Relaxed structures: Fm-3m BaF2(111) on Immm Li2PdO2(001)

4 cells of BaF2(111) on 6 of Li2PdO2(001), with [1-21] along [010]; the film is strained by +3.0% and −1.0% in the plane and −0.7% along its normal. The learned potential PET-MAD placed the film on the substrate, for up to three pairs of terminations. DFT then relaxed up to 6 Å on each side of the interface, with the rest of the substrate held and the rest of the film rigid, and the same atoms of each slab alone.

The interface (24 Ba, 48 F, 60 Li, 60 O and 30 Pd atoms), relaxed in r2SCAN+rVV10:
222
Lattice="0 7.4641 0 -8.9654 0 0 0 0 56" pbc="T T F"
Li -7.477 1.86 6.823
Li -4.489 1.86 6.823
Li -1.5 1.86 6.823
Li -7.477 5.592 6.823
Li -4.489 5.592 6.823
Li -1.5 5.592 6.823
O -7.473 3.725 6.954
O -4.485 3.725 6.954
O -1.496 3.725 6.954
O -7.473 7.457 6.954
O -4.485 7.457 6.954
O -1.496 7.457 6.954
Pd -5.977 3.728 8.308
Pd -2.989 3.728 8.308
Pd -0.001 3.728 8.308
Pd -5.977 7.46 8.308
Pd -2.989 7.46 8.308
Pd -0.001 7.46 8.308
O -7.472 3.729 9.709
O -4.484 3.729 9.709
O -1.495 3.729 9.709
O -7.472 7.461 9.709
O -4.484 7.461 9.709
O -1.495 7.461 9.709
Li -7.472 1.862 10.176
Li -4.484 1.862 10.176
Li -1.495 1.862 10.176
Li -7.472 5.595 10.176
Li -4.484 5.595 10.176
Li -1.495 5.595 10.176
Li -8.963 3.729 11.059
Li -5.975 3.729 11.059
Li -2.986 3.729 11.059
Li -8.963 7.461 11.059
Li -5.975 7.461 11.059
Li -2.986 7.461 11.059
O -5.977 1.863 11.513
O -2.988 1.863 11.513
O 0 1.863 11.513
O -5.977 5.595 11.513
O -2.988 5.595 11.513
O 0 5.595 11.513
Pd -7.471 1.866 12.895
Pd -4.483 1.866 12.895
Pd -1.494 1.866 12.895
Pd -7.471 5.598 12.895
Pd -4.483 5.598 12.895
Pd -1.494 5.598 12.895
O -5.977 1.866 14.282
O -2.988 1.866 14.282
O 0 1.866 14.282
O -5.977 5.598 14.282
O -2.988 5.598 14.282
O 0 5.598 14.282
Li -5.977 0 14.728
Li -2.988 0 14.728
Li 0 0 14.728
Li -5.977 3.732 14.728
Li -2.988 3.732 14.728
Li 0 3.732 14.728
Li -7.471 1.866 15.641
Li -4.483 1.866 15.641
Li -1.494 1.866 15.641
Li -7.471 5.598 15.641
Li -4.483 5.598 15.641
Li -1.494 5.598 15.641
O -7.471 0 16.087
O -4.483 0 16.087
O -1.494 0 16.087
O -7.471 3.732 16.087
O -4.483 3.732 16.087
O -1.494 3.732 16.087
Pd -5.977 0 17.474
Pd -2.988 0 17.474
Pd 0 0 17.474
Pd -5.977 3.732 17.474
Pd -2.988 3.732 17.474
Pd 0 3.732 17.474
O -7.471 0 18.861
O -4.483 0 18.861
O -1.494 0 18.861
O -7.471 3.732 18.861
O -4.483 3.732 18.861
O -1.494 3.732 18.861
Li -7.471 1.866 19.308
Li -4.483 1.866 19.308
Li -1.494 1.866 19.308
Li -7.471 5.598 19.308
Li -4.483 5.598 19.308
Li -1.494 5.598 19.308
Li -5.977 0 20.221
Li -2.988 0 20.221
Li 0 0 20.221
Li -5.977 3.732 20.221
Li -2.988 3.732 20.221
Li 0 3.732 20.221
O -5.977 1.866 20.667
O -2.988 1.866 20.667
O 0 1.866 20.667
O -5.977 5.598 20.667
O -2.988 5.598 20.667
O 0 5.598 20.667
Pd -7.471 1.866 22.054
Pd -4.483 1.866 22.054
Pd -1.494 1.866 22.054
Pd -7.471 5.598 22.054
Pd -4.483 5.598 22.054
Pd -1.494 5.598 22.054
O -5.977 1.867 23.439
O -2.988 1.867 23.439
O 0 1.866 23.439
O -5.977 5.599 23.439
O -2.989 5.599 23.439
O 0 5.599 23.439
Li -8.959 0.001 23.899
Li -5.978 0.001 23.891
Li -2.982 0.001 23.902
Li -5.979 3.733 23.901
Li -2.984 3.733 23.89
Li -0.003 3.732 23.898
Li -7.475 1.867 24.783
Li -4.476 1.869 24.775
Li -1.492 1.867 24.788
Li -7.471 5.598 24.788
Li -4.488 5.601 24.776
Li -1.487 5.6 24.783
O -7.473 0.001 25.231
O -4.457 0.002 25.249
O -4.509 3.735 25.248
O -1.493 3.734 25.23
O -1.498 0 25.267
O -7.467 3.731 25.265
Pd -8.953 0.01 26.648
Pd -5.974 0.019 26.622
Pd -0.014 3.742 26.646
Pd -2.992 3.752 26.621
Pd -2.982 0.005 26.666
Pd -5.985 3.736 26.664
O -7.443 0.004 27.99
O -4.513 0.029 28.007
O -1.465 0.045 28.028
O -1.521 3.737 27.987
O -7.502 3.774 28.026
O -4.455 3.763 28.006
Li -4.267 1.896 28.154
Li -1.811 1.91 28.188
Li -7.156 5.638 28.184
Li -4.703 5.628 28.154
Li -7.681 1.868 28.279
Li -1.3 5.601 28.282
F -3.14 1.771 29.653
F -5.838 5.497 29.654
F -7.918 1.706 30.096
F -1.086 5.438 30.102
Ba -5.656 0.417 30.627
Ba -3.346 4.15 30.634
Ba -1.115 0.408 30.79
Ba -7.885 4.14 30.784
F -5.55 2.945 31.526
F -3.451 6.68 31.529
F -1.193 2.938 31.634
F -7.803 6.668 31.63
F -5.612 0.419 33.322
F -3.39 4.151 33.325
F -1.15 0.395 33.415
F -7.848 4.128 33.411
Ba -5.607 2.91 34.225
Ba -3.395 6.643 34.226
Ba -1.15 2.924 34.258
Ba -7.851 6.655 34.257
F -7.862 1.696 35.115
F -3.379 1.696 35.115
F -5.62 5.428 35.115
F -1.138 5.428 35.115
F -5.621 2.902 36.902
F -1.138 2.902 36.902
F -7.862 6.634 36.902
F -3.379 6.634 36.902
Ba -7.862 1.677 37.773
Ba -3.379 1.677 37.773
Ba -5.62 5.409 37.773
Ba -1.138 5.409 37.773
F -5.62 0.452 38.644
F -1.138 0.452 38.644
F -7.862 4.184 38.644
F -3.379 4.184 38.644
F -7.862 1.658 40.431
F -3.379 1.658 40.431
F -5.621 5.39 40.431
F -1.138 5.39 40.431
Ba -5.62 0.433 41.302
Ba -1.138 0.433 41.302
Ba -7.862 4.165 41.302
Ba -3.379 4.165 41.302
F -5.62 2.94 42.173
F -1.138 2.94 42.173
F -7.862 6.672 42.173
F -3.379 6.672 42.173
F -5.621 0.414 43.959
F -1.138 0.414 43.959
F -7.862 4.146 43.959
F -3.379 4.146 43.959
Ba -5.626 2.925 44.841
Ba -1.143 2.925 44.841
Ba -7.867 6.657 44.841
Ba -3.385 6.657 44.841
F -7.861 1.704 45.733
F -3.378 1.704 45.733
F -5.62 5.436 45.733
F -1.137 5.436 45.733
F -5.622 2.907 47.477
F -1.139 2.907 47.477
F -7.863 6.639 47.477
F -3.38 6.639 47.477
Ba -7.866 1.68 48.365
Ba -3.383 1.68 48.365
Ba -5.624 5.412 48.365
Ba -1.142 5.412 48.365
F -5.62 0.45 49.163
F -1.137 0.45 49.163
F -7.861 4.182 49.163
F -3.379 4.182 49.163

The strained slab of Fm-3m BaF2(111) alone (24 Ba and 48 F atoms), relaxed in r2SCAN+rVV10:
72
Lattice="0 7.4641 0 -8.9654 0 0 0 0 33.6" pbc="T T F"
F -7.864 1.665 7.179
F -3.383 1.665 7.175
F -5.624 5.395 7.177
F -1.14 5.396 7.177
Ba -5.626 0.431 7.973
Ba -1.142 0.432 7.974
Ba -7.868 4.164 7.973
Ba -3.386 4.162 7.973
F -5.62 2.938 8.861
F -1.141 2.938 8.861
F -7.864 6.668 8.863
F -3.381 6.668 8.862
F -5.623 0.418 10.603
F -1.139 0.419 10.605
F -7.864 4.149 10.603
F -3.382 4.15 10.605
Ba -5.624 2.926 11.495
Ba -1.141 2.927 11.496
Ba -7.867 6.658 11.495
Ba -3.385 6.659 11.496
F -7.862 1.707 12.378
F -3.38 1.707 12.378
F -5.621 5.439 12.378
F -1.138 5.439 12.378
F -5.621 2.913 14.165
F -1.138 2.913 14.165
F -7.862 6.645 14.165
F -3.38 6.645 14.165
Ba -7.862 1.688 15.035
Ba -3.38 1.688 15.035
Ba -5.621 5.42 15.035
Ba -1.138 5.42 15.035
F -5.621 0.463 15.906
F -1.138 0.463 15.906
F -7.862 4.195 15.906
F -3.38 4.195 15.906
F -7.862 1.669 17.693
F -3.38 1.669 17.693
F -5.621 5.401 17.693
F -1.138 5.401 17.693
Ba -5.621 0.444 18.564
Ba -1.138 0.444 18.564
Ba -7.862 4.176 18.564
Ba -3.38 4.176 18.564
F -5.621 2.951 19.435
F -1.138 2.951 19.435
F -7.862 6.683 19.435
F -3.38 6.683 19.435
F -5.621 0.425 21.222
F -1.138 0.425 21.222
F -7.862 4.157 21.222
F -3.38 4.157 21.222
Ba -5.626 2.936 22.104
Ba -1.144 2.936 22.104
Ba -7.868 6.668 22.104
Ba -3.385 6.668 22.104
F -7.862 1.715 22.996
F -3.379 1.715 22.996
F -5.62 5.447 22.996
F -1.137 5.447 22.996
F -5.622 2.918 24.739
F -1.139 2.918 24.739
F -7.863 6.65 24.739
F -3.381 6.65 24.739
Ba -7.866 1.691 25.627
Ba -3.383 1.691 25.627
Ba -5.625 5.423 25.627
Ba -1.142 5.423 25.627
F -5.62 0.461 26.425
F -1.138 0.461 26.425
F -7.862 4.193 26.425
F -3.379 4.193 26.425
